Relaxed crystal structures

Li3Hg3InSb4 (P-43m), relaxed in r2SCAN+rVV10:
{"group": "P-43m", "cell": {"a": 6.628}, "sites": [["In", "1a", 0, 0, 0], ["Hg", "3c", 0, 0.5, 0.5], ["Li", "3d", 0.5, 0, 0], ["Sb", "4e", 0.2535, 0.2535, 0.2535]]}

LiHgTl3Sb4 (P-43m), relaxed in r2SCAN+rVV10:
{"group": "P-43m", "cell": {"a": 6.657}, "sites": [["Hg", "1a", 0, 0, 0], ["Tl", "3c", 0, 0.5, 0.5], ["Li", "1b", 0.5, 0.5, 0.5], ["Sb", "4e", 0.2434, 0.2434, 0.2434]]}

Li5AgHg3Sb4 (P-43m), relaxed in r2SCAN+rVV10:
{"group": "P-43m", "cell": {"a": 6.594}, "sites": [["Ag", "1a", 0, 0, 0], ["Hg", "3c", 0, 0.5, 0.5], ["Li", "1b", 0.5, 0.5, 0.5], ["Li", "4e", 0.765, 0.765, 0.765], ["Sb", "4e", 0.2442, 0.2442, 0.2442]]}

Li5Hg4PbSb3 (P-43m), relaxed in r2SCAN+rVV10:
{"group": "P-43m", "cell": {"a": 6.739}, "sites": [["Pb", "1a", 0, 0, 0], ["Sb", "3c", 0, 0.5, 0.5], ["Li", "1b", 0.5, 0.5, 0.5], ["Li", "4e", 0.7608, 0.7608, 0.7608], ["Hg", "4e", 0.2426, 0.2426, 0.2426]]}

Li5AgHg3Sb4 (P-42m), relaxed in r2SCAN+rVV10:
{"group": "P-42m", "cell": {"a": 6.599, "c": 6.592}, "sites": [["Ag", "1a", 0, 0, 0], ["Hg", "1d", 0.5, 0.5, 0], ["Hg", "2f", 0.5, 0, 0.5], ["Li", "1c", 0, 0, 0.5], ["Li", "4n", 0.7442, 0.7442, 0.7662], ["Sb", "4n", 0.2461, 0.2461, 0.2428]]}

Li5AgHg3Sb4 (P-4m2), relaxed in r2SCAN+rVV10:
{"group": "P-4m2", "cell": {"a": 4.638, "c": 13.351}, "sites": [["Ag", "1a", 0, 0, 0], ["Li", "1b", 0.5, 0.5, 0], ["Hg", "2f", 0.5, 0.5, 0.2524], ["Hg", "1d", 0, 0, 0.5], ["Sb", "2g", 0, 0.5, 0.1227], ["Sb", "2g", 0, 0.5, 0.624], ["Li", "2g", 0, 0.5, 0.373], ["Li", "2g", 0, 0.5, 0.8657]]}
